Relaxed point defects in LaAg3O6 (P21/m)

Each is one defect in a periodic cell, named by the atoms that it adds and removes. Nearby atoms may have rearranged, and its site needn't be the most stable one. Unless it was free, the lattice is the bulk crystal's, which may come from another functional.

N in place of one O atom (Ag24La8NO47, charge +1), loosely relaxed in r2SCAN:
80
Lattice="7.4156 -6.6319 -0.0124 7.4156 6.6319 -0.0124 0.0193 0 11.1381" pbc="T T T"
O 6.442 -1.69 -0.007
Ag 3.72 -0.001 0.003
Ag 11.121 -0.02 0.003
Ag 7.489 0.107 -0.002
Ag 3.724 3.313 0.012
Ag 11.124 3.303 -0.005
O 8.678 -5.101 0.12
O 8.626 1.742 0.198
O 12.218 1.636 0.273
O 4.831 1.656 0.285
O 7.15 -3.743 1.875
O 14.641 -0.05 1.925
O 10.85 -3.305 1.992
O 10.829 -0.059 1.997
O 3.432 -0.029 1.985
O 7.202 0.25 1.988
O 7.203 3.341 1.966
O 10.833 3.32 1.978
Ag 7.146 -1.774 2.254
La 9.041 -5.034 2.69
La 12.688 1.577 2.744
La 9.03 1.697 2.719
La 5.3 1.681 2.764
Ag 7.958 4.97 2.943
Ag 4.161 -1.671 2.976
Ag 11.642 -1.68 2.963
N 8.37 -2.078 3.941
O 5.074 -2.998 4.13
O 5.082 -0.352 4.135
O 1.419 -0.337 4.13
O 8.837 3.664 4.131
O 12.535 -0.376 4.155
O 5.119 3.65 4.162
O 8.736 -0.943 4.326
O 7.204 -4.866 4.425
O 7.192 1.613 4.51
O 10.745 1.616 4.52
O 3.338 1.681 4.52
Ag 7.481 -6.567 5.522
Ag 7.268 -3.096 5.463
Ag 3.733 0.002 5.572
Ag 11.195 -0.006 5.589
Ag 3.773 3.304 5.594
Ag 7.485 3.316 5.551
Ag 11.145 3.295 5.567
Ag 7.377 -0.019 5.668
O 4.128 -1.665 6.623
O 11.542 -1.667 6.632
O 7.817 5.009 6.57
O 7.729 -1.625 6.765
O 13.515 0.37 6.918
O 6.048 -3.665 7.013
O 9.811 -3.65 6.974
O 9.814 0.337 6.98
O 2.391 0.354 6.996
O 6.115 2.989 6.968
O 9.8 2.965 6.995
O 5.974 0.391 7.058
Ag 6.98 -4.974 8.129
Ag 3.269 1.665 8.181
Ag 6.937 1.683 8.194
Ag 10.683 1.653 8.177
La 2.188 -1.652 8.375
La 9.617 -1.663 8.398
La 5.911 4.993 8.363
La 5.868 -1.673 8.46
O 7.755 -3.327 9.107
O 0.309 -0.015 9.112
O 7.736 3.326 9.133
O 4.028 -3.34 9.173
O 4.027 0.023 9.165
O 7.694 0.018 9.163
O 11.435 0.017 9.161
O 4.028 3.298 9.169
O 2.633 -1.66 10.864
O 10.03 -1.674 10.864
O 6.301 4.968 10.862
Ag 7.53 -3.484 11.063
Ag 7.465 3.351 11.113
Ag 7.486 6.573 11.085

N in place of one O atom (Ag24La8NO47, charge +3), loosely relaxed in r2SCAN:
80
Lattice="7.4156 -6.6319 -0.0124 7.4156 6.6319 -0.0124 0.0193 0 11.1381" pbc="T T T"
Ag 11.14 -0.016 -0.011
Ag 7.44 3.334 0.006
Ag 11.117 3.279 -0.016
O 8.602 -5.009 0.106
Ag 7.496 -0.027 0.072
O 12.26 1.631 0.238
O 4.856 1.649 0.262
O 8.547 1.664 0.308
O 14.641 -0.008 1.898
O 7.295 -3.442 1.973
O 10.903 -3.316 1.983
O 3.627 -0.114 1.989
O 10.932 -0.039 1.984
O 7.179 3.326 1.989
O 10.896 3.262 1.97
O 7.316 -0.129 2.076
La 1.817 1.469 2.421
La 12.744 1.545 2.63
La 5.418 1.627 2.751
La 9.049 1.593 2.774
Ag 7.947 4.972 2.922
Ag 4.236 -1.77 2.964
Ag 11.702 -1.678 2.958
Ag 7.916 -1.833 3.058
O 1.428 -0.298 4.063
O 5.202 3.646 4.086
O 8.834 3.682 4.113
O 4.917 -3.168 4.232
O 5.232 -0.582 4.229
O 12.534 -0.341 4.184
O 8.828 -0.564 4.267
O 7.49 -4.65 4.424
O 3.548 1.578 4.436
O 7.176 1.653 4.527
N 8.225 -3.554 4.613
O 10.664 1.539 4.593
Ag 6.223 -2.31 5.521
Ag 3.743 -0.065 5.532
Ag 0.15 0.105 5.547
Ag 7.47 3.364 5.531
O 8.9 -3.456 5.586
Ag 11.125 -0.097 5.615
Ag 10.893 3.231 5.629
Ag 7.532 0.089 5.695
Ag 4.002 3.116 5.692
O 7.803 5.05 6.553
O 11.407 -1.764 6.722
O 3.951 -1.707 6.658
O 7.617 -1.603 6.747
O 2.405 0.526 6.856
O 13.564 0.458 6.855
O 9.744 0.285 7.01
O 6.077 0.43 7.038
O 6.141 3.032 6.988
O 5.865 -3.564 7.078
O 9.588 2.942 7.07
Ag 3.452 1.801 8.016
Ag 6.949 -4.866 8.094
Ag 10.567 1.649 8.202
Ag 6.971 1.731 8.226
La 2.132 -1.55 8.402
La 5.868 5.049 8.365
La 9.553 -1.653 8.457
La 5.805 -1.562 8.592
O 7.691 -3.271 9.128
O 11.374 0.029 9.142
O 0.247 0.09 9.071
O 4.012 3.434 9.128
O 3.932 -3.348 9.159
O 3.954 -0.029 9.162
O 7.69 0.066 9.229
O 7.734 3.362 9.172
O 6.334 4.99 10.85
O 2.642 -1.674 10.892
O 10.036 -1.661 10.883
O 6.393 -1.683 10.985
Ag 7.501 -3.346 11.117
Ag 3.805 -0.052 11.125
Ag 0.03 0.007 11.056
Ag 3.774 3.328 11.123

N in place of one O atom (Ag24La8NO47, atomic moments summing to 1 μB), loosely relaxed in r2SCAN:
80
Lattice="7.4156 -6.6319 -0.0124 7.4156 6.6319 -0.0124 0.0193 0 11.1381" pbc="T T T"
Ag 3.698 0.002 0.015
Ag 11.117 -0.016 -0.004
Ag 7.49 0.104 -0.013
Ag 3.716 3.312 0.007
Ag 11.104 3.304 0.005
O 8.671 -5.097 0.14
O 8.629 1.747 0.198
O 12.212 1.641 0.271
O 4.822 1.656 0.283
O 7.134 -3.734 1.875
O 14.634 -0.053 1.921
O 10.845 -3.299 1.988
O 10.827 -0.058 1.99
O 3.423 -0.024 1.999
O 7.187 0.274 1.973
O 10.826 3.32 1.989
O 7.201 3.353 1.955
Ag 7.117 -1.754 2.307
La 9.022 -5.018 2.702
La 12.689 1.586 2.743
La 9.015 1.691 2.724
La 5.299 1.681 2.762
Ag 7.969 4.973 2.933
Ag 4.159 -1.669 2.986
Ag 11.645 -1.676 2.954
N 8.418 -2.116 3.963
O 5.084 -2.996 4.138
O 5.096 -0.352 4.14
O 12.542 -0.375 4.145
O 1.435 -0.341 4.124
O 8.853 3.671 4.123
O 5.127 3.657 4.154
O 8.827 -1.006 4.348
O 7.203 -4.905 4.401
O 7.192 1.644 4.45
O 10.753 1.616 4.515
O 3.349 1.682 4.516
Ag 7.302 -3.13 5.496
Ag 0.072 0.049 5.525
Ag 7.487 3.319 5.532
Ag 3.744 0.004 5.574
Ag 11.206 -0.003 5.584
Ag 3.786 3.303 5.589
Ag 11.151 3.294 5.568
Ag 7.392 0.013 5.673
O 4.122 -1.666 6.624
O 11.546 -1.667 6.629
O 7.824 5.001 6.58
O 7.733 -1.626 6.798
O 13.516 0.363 6.911
O 6.107 2.987 6.949
O 9.822 -3.657 6.964
O 9.824 0.342 6.969
O 2.392 0.351 6.992
O 9.798 2.965 6.99
O 6.004 -3.669 7.063
O 5.918 0.388 7.11
Ag 6.969 -4.978 8.139
Ag 3.268 1.661 8.184
Ag 6.923 1.681 8.191
Ag 10.678 1.656 8.179
La 2.187 -1.656 8.379
La 5.883 -1.669 8.448
La 9.605 -1.662 8.382
La 5.92 4.99 8.352
O 7.771 -3.341 9.109
O 0.32 -0.022 9.113
O 7.743 3.332 9.125
O 3.999 -3.333 9.186
O 3.997 0.018 9.183
O 7.715 0.029 9.155
O 11.438 0.018 9.156
O 4.028 3.296 9.166
O 2.607 -1.66 10.885
O 10.028 -1.672 10.859
O 6.296 4.97 10.852
Ag 7.524 -3.471 11.065
O 6.45 -1.684 11.063
Ag 7.471 3.358 11.106
Ag 7.487 6.573 11.084

N in place of one O atom (Ag24La8NO47, charge +2, atomic moments summing to 0.8 μB), loosely relaxed in r2SCAN:
80
Lattice="7.4156 -6.6319 -0.0124 7.4156 6.6319 -0.0124 0.0193 0 11.1381" pbc="T T T"
Ag 11.12 -3.312 0.008
Ag 3.725 0.002 -0.002
Ag 11.112 -0.019 0.004
Ag 7.506 0.133 -0.012
Ag 11.134 3.298 -0.016
O 8.69 -5.119 0.109
O 6.482 -1.69 0.059
O 8.634 1.763 0.182
O 12.223 1.631 0.27
O 4.818 1.667 0.292
O 7.192 -3.725 1.877
O 14.639 -0.046 1.929
O 10.83 -3.297 2.007
O 10.827 -0.052 2.001
O 3.449 -0.039 1.982
O 7.223 0.242 1.982
O 7.204 3.343 1.967
O 10.855 3.325 1.969
Ag 7.174 -1.761 2.152
La 9.064 -5.079 2.685
La 12.694 1.574 2.739
La 9.05 1.731 2.711
La 5.299 1.695 2.763
Ag 4.185 -1.672 2.975
Ag 11.644 -1.673 2.966
Ag 7.948 4.97 2.953
N 8.194 -1.994 3.921
O 5.091 -3.003 4.125
O 5.104 -0.35 4.131
O 1.413 -0.345 4.144
O 8.83 3.67 4.141
O 12.539 -0.37 4.158
O 5.12 3.657 4.166
O 8.713 -0.935 4.289
O 7.221 -4.869 4.448
O 7.188 1.625 4.526
O 10.748 1.619 4.513
O 3.349 1.678 4.518
Ag 7.48 -6.574 5.538
Ag 7.296 -3.146 5.501
Ag 3.748 -0.001 5.567
Ag 11.191 -0.003 5.585
Ag 3.772 3.306 5.593
Ag 7.477 3.326 5.562
Ag 11.151 3.298 5.557
Ag 7.367 0.015 5.685
O 4.144 -1.669 6.621
O 11.533 -1.664 6.63
O 7.81 5.01 6.583
O 7.669 -1.622 6.74
O 13.514 0.37 6.927
O 6.072 -3.672 7.004
O 9.8 -3.646 6.968
O 9.791 0.329 6.963
O 2.402 0.351 6.987
O 6.102 2.997 6.972
O 9.802 2.966 6.978
O 5.969 0.402 7.06
Ag 6.987 -4.985 8.137
Ag 10.663 1.648 8.165
Ag 3.261 1.669 8.178
Ag 6.926 1.699 8.201
La 2.183 -1.654 8.371
La 9.611 -1.662 8.402
La 5.892 4.997 8.375
La 5.843 -1.665 8.467
O 7.746 -3.33 9.105
O 0.298 -0.016 9.116
O 7.723 3.337 9.133
O 4.032 -3.352 9.156
O 4.032 0.03 9.158
O 7.68 0.026 9.157
O 11.41 0.017 9.158
O 4.004 3.303 9.176
O 2.651 -1.663 10.851
O 10.009 -1.668 10.87
O 6.288 4.972 10.873
Ag 7.554 -3.506 11.057
Ag 7.458 3.361 11.114
Ag 7.477 6.571 11.088

N in place of one O atom (Ag24La8NO47, charge -1), loosely relaxed in r2SCAN:
80
Lattice="7.4156 -6.6319 -0.0124 7.4156 6.6319 -0.0124 0.0193 0 11.1381" pbc="T T T"
Ag 3.683 0.005 0.022
Ag 11.113 -0.013 -0.01
Ag 3.714 3.317 0.002
Ag 11.086 3.309 0.008
O 8.672 -5.104 0.164
O 8.639 1.761 0.203
O 12.205 1.647 0.267
O 4.819 1.66 0.282
O 7.126 -3.719 1.876
O 14.625 -0.055 1.922
O 7.193 3.366 1.947
O 10.847 -3.29 1.985
O 10.828 -0.053 1.986
O 3.413 -0.009 2.009
O 7.18 0.29 1.968
O 10.814 3.321 1.994
Ag 7.052 -1.73 2.393
La 9.005 -4.995 2.705
La 12.693 1.601 2.736
La 9.002 1.687 2.716
La 5.301 1.681 2.753
Ag 11.657 -1.669 2.944
Ag 7.97 4.977 2.93
Ag 4.15 -1.662 2.99
N 8.442 -2.177 4.006
O 5.09 -2.989 4.141
O 12.555 -0.367 4.134
O 1.439 -0.339 4.119
O 5.105 -0.347 4.142
O 5.14 3.663 4.144
O 8.858 3.674 4.116
O 7.197 -4.928 4.399
O 8.924 -1.106 4.402
O 7.2 1.651 4.419
O 10.76 1.623 4.502
O 3.358 1.685 4.509
Ag 7.353 -3.18 5.543
Ag 0.07 0.036 5.522
Ag 7.487 3.316 5.521
Ag 3.74 -3.335 5.577
Ag 3.756 0.011 5.577
Ag 11.218 0.004 5.576
Ag 3.797 3.306 5.582
Ag 7.437 0.027 5.664
O 4.119 -1.663 6.625
O 11.552 -1.665 6.627
O 7.826 4.991 6.584
O 7.734 -1.63 6.819
O 9.824 0.347 6.95
O 13.514 0.352 6.914
O 6.099 2.985 6.938
O 9.829 -3.659 6.951
O 2.389 0.351 6.988
O 9.791 2.97 6.98
O 5.971 -3.678 7.092
O 5.891 0.385 7.133
Ag 6.959 -4.983 8.148
Ag 3.266 1.659 8.182
Ag 6.913 1.677 8.187
Ag 10.672 1.66 8.173
La 5.924 4.982 8.347
La 2.189 -1.656 8.381
La 5.896 -1.664 8.443
La 9.595 -1.661 8.366
O 7.781 -3.352 9.102
O 0.328 -0.027 9.115
O 7.73 0.038 9.142
O 11.432 0.02 9.15
O 7.749 3.336 9.118
O 3.978 -3.328 9.19
O 3.983 0.018 9.192
O 4.024 3.297 9.161
O 6.285 4.971 10.844
O 2.582 -1.656 10.895
O 10.023 -1.667 10.853
O 6.446 -1.682 11.016
Ag 7.515 -3.469 11.064
Ag 7.509 0.105 11.118
Ag 7.473 3.364 11.099
Ag 7.487 6.57 11.087
